Relaxed structures: Hf3PN

In Hf3PN, every N atom was replaced by O or As. Each began in the structure of Hf3PN, and the atoms and the lattice relaxed within its symmetry.

Hf3PN (Cmcm), relaxed in PBEsol (our DFT code):
{"group": "Cmcm", "cell": {"a": 3.353, "b": 10.847, "c": 8.27}, "sites": [["Hf", "4c", 0, 0.0626, 0.75], ["Hf", "8f", 0, 0.3647, 0.5583], ["N", "4a", 0, 0, 0], ["P", "4c", 0, 0.2567, 0.25]]}

Hf3PN (Cmcm), relaxed in optPBE-vdW (VASP):
{"group": "Cmcm", "cell": {"a": 3.39, "b": 11.031, "c": 8.355}, "sites": [["Hf", "4c", 0, 0.0621, 0.75], ["Hf", "8f", 0, 0.3644, 0.5593], ["N", "4a", 0, 0, 0], ["P", "4c", 0, 0.258, 0.25]]}

Hf3PN (Cmcm), relaxed in HSE06 (our DFT code):
{"group": "Cmcm", "cell": {"a": 3.368, "b": 11.011, "c": 8.285}, "sites": [["Hf", "4c", 0, 0.0628, 0.75], ["Hf", "8f", 0, 0.3639, 0.559], ["N", "4a", 0, 0, 0], ["P", "4c", 0, 0.2584, 0.25]]}

Hf3PN (Cmcm), relaxed in HISS (our DFT code):
{"group": "Cmcm", "cell": {"a": 3.36, "b": 10.998, "c": 8.254}, "sites": [["Hf", "4c", 0, 0.0628, 0.75], ["Hf", "8f", 0, 0.3635, 0.559], ["N", "4a", 0, 0, 0], ["P", "4c", 0, 0.2588, 0.25]]}

Hf3PO (Cmcm), relaxed in PBEsol (our DFT code):
{"group": "Cmcm", "cell": {"a": 3.398, "b": 10.824, "c": 8.186}, "sites": [["Hf", "4c", 0, 0.0638, 0.75], ["Hf", "8f", 0, 0.3583, 0.5592], ["O", "4a", 0, 0, 0], ["P", "4c", 0, 0.2561, 0.25]]}

Hf3PO (Cmcm), relaxed in optPBE-vdW (VASP):
{"group": "Cmcm", "cell": {"a": 3.429, "b": 11.03, "c": 8.282}, "sites": [["Hf", "4c", 0, 0.0629, 0.75], ["Hf", "8f", 0, 0.3574, 0.56], ["O", "4a", 0, 0, 0], ["P", "4c", 0, 0.2577, 0.25]]}

Hf3PO (Cmcm), relaxed in HSE06 (our DFT code):
{"group": "Cmcm", "cell": {"a": 3.391, "b": 11.032, "c": 8.226}, "sites": [["Hf", "4c", 0, 0.0634, 0.75], ["Hf", "8f", 0, 0.3567, 0.5596], ["O", "4a", 0, 0, 0], ["P", "4c", 0, 0.2582, 0.25]]}

Hf3PO (Cmcm), relaxed in HISS (our DFT code):
{"group": "Cmcm", "cell": {"a": 3.37, "b": 11.038, "c": 8.211}, "sites": [["Hf", "4c", 0, 0.0637, 0.75], ["Hf", "8f", 0, 0.3563, 0.5593], ["O", "4a", 0, 0, 0], ["P", "4c", 0, 0.2584, 0.25]]}

Hf3PAs (Cmcm), relaxed in PBEsol (our DFT code):
{"group": "Cmcm", "cell": {"a": 3.516, "b": 12.082, "c": 8.927}, "sites": [["As", "4a", 0, 0, 0], ["Hf", "4c", 0, 0.0896, 0.75], ["Hf", "8f", 0, 0.3458, 0.5676], ["P", "4c", 0, 0.2567, 0.25]]}

Hf3PAs (Cmcm), relaxed in optPBE-vdW (VASP):
{"group": "Cmcm", "cell": {"a": 3.559, "b": 12.273, "c": 9.077}, "sites": [["As", "4a", 0, 0, 0], ["Hf", "4c", 0, 0.0885, 0.75], ["Hf", "8f", 0, 0.3448, 0.5691], ["P", "4c", 0, 0.2584, 0.25]]}

Hf3PAs (Cmcm), relaxed in HSE06 (our DFT code):
{"group": "Cmcm", "cell": {"a": 3.541, "b": 12.169, "c": 9.005}, "sites": [["As", "4a", 0, 0, 0], ["Hf", "4c", 0, 0.0868, 0.75], ["Hf", "8f", 0, 0.3459, 0.5686], ["P", "4c", 0, 0.2588, 0.25]]}

Hf3PAs (Cmcm), relaxed in HISS (our DFT code):
{"group": "Cmcm", "cell": {"a": 3.533, "b": 12.143, "c": 8.975}, "sites": [["As", "4a", 0, 0, 0], ["Hf", "4c", 0, 0.0864, 0.75], ["Hf", "8f", 0, 0.3459, 0.5685], ["P", "4c", 0, 0.2592, 0.25]]}

Hf3PO (Cmcm), held on the lattice of Hf3PN, relaxed in r2SCAN (our DFT code):
{"group": "Cmcm", "cell": {"a": 3.374, "b": 10.969, "c": 8.296}, "sites": [["Hf", "4c", 0, 0.0637, 0.75], ["Hf", "8f", 0, 0.3572, 0.5586], ["O", "4a", 0, 0, 0], ["P", "4c", 0, 0.2566, 0.25]]}

Hf3PO (Cmcm), held on the lattice of Hf3PN, relaxed in PBEsol (our DFT code):
{"group": "Cmcm", "cell": {"a": 3.353, "b": 10.847, "c": 8.27}, "sites": [["Hf", "4c", 0, 0.0632, 0.75], ["Hf", "8f", 0, 0.3582, 0.5585], ["O", "4a", 0, 0, 0], ["P", "4c", 0, 0.2561, 0.25]]}

Hf3PO (Cmcm), held on the lattice of Hf3PN, relaxed in optPBE-vdW (VASP):
{"group": "Cmcm", "cell": {"a": 3.39, "b": 11.033, "c": 8.355}, "sites": [["Hf", "4c", 0, 0.0625, 0.75], ["Hf", "8f", 0, 0.3573, 0.5593], ["O", "4a", 0, 0, 0], ["P", "4c", 0, 0.2574, 0.25]]}

Hf3PO (Cmcm), held on the lattice of Hf3PN, relaxed in HSE06 (our DFT code):
{"group": "Cmcm", "cell": {"a": 3.368, "b": 11.011, "c": 8.285}, "sites": [["Hf", "4c", 0, 0.0632, 0.75], ["Hf", "8f", 0, 0.3568, 0.5589], ["O", "4a", 0, 0, 0], ["P", "4c", 0, 0.2577, 0.25]]}

Hf3PO (Cmcm), held on the lattice of Hf3PN, relaxed in HISS (our DFT code):
{"group": "Cmcm", "cell": {"a": 3.36, "b": 10.999, "c": 8.254}, "sites": [["Hf", "4c", 0, 0.0637, 0.75], ["Hf", "8f", 0, 0.3565, 0.5588], ["O", "4a", 0, 0, 0], ["P", "4c", 0, 0.2578, 0.25]]}
